Relaxed structures: F-43m SiC(111)A on P63/mmc Sc2O2S(0001)

4 cells of SiC(111)A on 3 of Sc2O2S(0001), with [1-10] along [1-100]; the film is strained by −0.7% and −0.7% in the plane and +0.2% along its normal. The learned potential PET-MAD placed the film on the substrate, for up to three pairs of terminations. DFT then relaxed up to 6 Å on each side of the interface, with the rest of the substrate held and the rest of the film rigid, and the same atoms of each slab alone.

The interface (36 C, 18 O, 9 S, 18 Sc and 36 Si atoms), relaxed in r2SCAN+rVV10:
117
Lattice="0 6.1096 0 -5.2911 -3.0548 0 0 0 56" pbc="T T F"
O -1.766 -1.017 7.559
O -3.53 2.037 7.559
O -0.003 2.038 7.559
Sc -3.532 -2.037 8.135
Sc -1.768 1.018 8.135
Sc -0.004 4.072 8.135
S -3.531 -0.001 9.918
S -0.004 -0.001 9.918
S -1.768 3.054 9.918
Sc -3.531 -2.038 11.707
Sc -1.767 1.017 11.707
Sc -0.003 4.071 11.707
O -1.768 -1.019 12.222
O -3.532 2.036 12.222
O -0.004 2.036 12.222
O -3.527 -2.037 13.853
O -1.764 1.018 13.853
O 0 4.073 13.853
Sc -1.764 -1.018 14.376
Sc -3.527 2.037 14.376
Sc 0 2.036 14.376
S -3.527 0 16.169
S 0 0 16.169
S -1.764 3.055 16.169
Sc -1.764 -1.018 17.962
Sc -3.527 2.037 17.962
Sc 0 2.036 17.962
O -3.527 -2.037 18.485
O -1.764 1.018 18.485
O 0 4.073 18.485
O -1.764 -1.014 20.109
O -3.523 2.034 20.109
O -0.004 2.034 20.109
Sc -3.527 -2.037 20.614
Sc -1.764 1.018 20.646
Sc 0 4.073 20.616
S -3.521 0.006 22.43
S -0.007 0.003 22.431
S -1.761 3.046 22.431
Sc -5.29 1.018 24.038
Sc -3.526 4.073 24.013
O -4.58 -0.61 25.163
O -4.235 2.446 25.163
O -1.763 4.272 25.163
Sc -1.761 1.017 26.261
Si -4.437 -0.55 26.867
Si -4.357 2.539 26.867
Si -1.782 4.119 26.867
C -5.266 -2.078 27.414
C -2.69 -0.509 27.414
C -5.289 1.018 27.411
C -2.619 2.585 27.413
Si -2.654 -0.496 29.284
Si -5.289 1.018 29.317
Si -0.005 1.002 29.285
Si -2.626 2.547 29.284
C -3.524 1.029 29.925
C -0.871 2.538 29.926
C -3.525 4.072 29.932
C -0.89 5.595 29.925
Si -3.525 1.02 31.811
Si -0.877 2.544 31.811
Si -3.525 4.072 31.807
Si -0.881 5.598 31.811
C -4.407 -0.51 32.441
C -1.761 1.017 32.441
C -4.407 2.545 32.441
C -1.761 4.072 32.441
Si -4.407 -0.51 34.325
Si -1.761 1.017 34.325
Si -4.407 2.545 34.325
Si -1.761 4.072 34.325
C -5.289 -2.037 34.958
C -2.643 -0.51 34.958
C -5.289 1.017 34.958
C -2.643 2.545 34.958
Si -5.288 -2.038 36.842
Si -2.643 -0.51 36.842
Si -5.288 1.017 36.842
Si -2.643 2.545 36.842
C -3.525 1.017 37.476
C -0.879 2.545 37.476
C -3.525 4.072 37.476
C -0.879 5.6 37.476
Si -3.525 1.017 39.359
Si -0.879 2.545 39.359
Si -3.525 4.072 39.359
Si -0.879 5.599 39.359
C -4.407 -0.51 39.993
C -1.761 1.017 39.993
C -4.407 2.545 39.993
C -1.761 4.072 39.993
Si -4.407 -0.51 41.877
Si -1.761 1.017 41.877
Si -4.407 2.545 41.877
Si -1.761 4.072 41.877
C -5.289 -2.037 42.51
C -2.643 -0.51 42.51
C -5.289 1.017 42.51
C -2.643 2.545 42.51
Si -2.627 -0.512 44.405
Si -0.005 1.004 44.405
Si -2.644 2.543 44.371
Si -0.005 4.084 44.405
C -3.52 1.025 44.973
C -0.892 2.544 44.973
C -3.519 4.062 44.974
C -0.878 5.6 45.147
Si -3.574 -1.953 46.85
Si -3.573 0.933 46.849
Si -0.786 2.544 46.848
Si -0.88 5.599 47.202
C -4.41 -0.51 47.418
C -1.817 1.11 47.555
C -4.3 2.545 47.553
C -1.815 3.981 47.556
Si -2.643 2.544 48.477

The strained slab of F-43m SiC(111)A alone (36 C and 36 Si atoms), relaxed in r2SCAN+rVV10:
72
Lattice="0 6.1096 0 -5.2911 -3.0548 0 0 0 34.56" pbc="T T F"
Si -4.376 -0.557 6.606
Si -4.377 2.589 6.604
Si -1.812 4.072 6.606
C -2.636 -0.505 6.863
C -5.286 1.016 6.893
C -0.002 1.016 6.86
C -2.636 2.537 6.859
Si -2.631 -0.495 8.746
Si -0.011 1.017 8.746
Si -2.632 2.529 8.745
Si -5.285 1.017 8.849
C -3.519 1.017 9.41
C -0.878 2.542 9.409
C -3.521 4.072 9.42
C -0.877 5.601 9.41
Si -3.52 1.018 11.305
Si -0.876 2.544 11.305
Si -3.521 4.072 11.286
Si -0.876 5.601 11.305
C -4.403 -0.51 11.93
C -1.758 1.017 11.93
C -4.403 2.545 11.93
C -1.758 4.072 11.93
Si -4.403 -0.51 13.814
Si -1.757 1.017 13.814
Si -4.403 2.544 13.814
Si -1.757 4.072 13.814
C -5.285 -2.037 14.448
C -2.639 -0.51 14.448
C -5.285 1.017 14.448
C -2.639 2.545 14.448
Si -5.285 -2.038 16.331
Si -2.639 -0.51 16.331
Si -5.285 1.017 16.331
Si -2.639 2.544 16.331
C -3.521 1.017 16.965
C -0.876 2.545 16.965
C -3.521 4.072 16.965
C -0.876 5.6 16.965
Si -3.521 1.017 18.849
Si -0.875 2.545 18.849
Si -3.521 4.072 18.849
Si -0.875 5.599 18.849
C -4.403 -0.51 19.482
C -1.758 1.017 19.482
C -4.403 2.545 19.482
C -1.758 4.072 19.482
Si -4.403 -0.51 21.366
Si -1.757 1.017 21.366
Si -4.403 2.544 21.366
Si -1.757 4.072 21.366
C -5.285 -2.037 22
C -2.639 -0.51 22
C -5.285 1.017 22
C -2.639 2.545 22
Si -2.624 -0.512 23.894
Si -0.001 1.004 23.894
Si -2.64 2.543 23.861
Si -0.002 4.083 23.894
C -3.516 1.025 24.462
C -0.888 2.544 24.463
C -3.516 4.062 24.463
C -0.875 5.6 24.637
Si -3.571 -1.953 26.339
Si -3.57 0.933 26.338
Si -0.782 2.544 26.337
Si -0.877 5.599 26.691
C -4.406 -0.51 26.907
C -1.813 1.11 27.044
C -4.296 2.545 27.042
C -1.812 3.981 27.045
Si -2.639 2.544 27.967
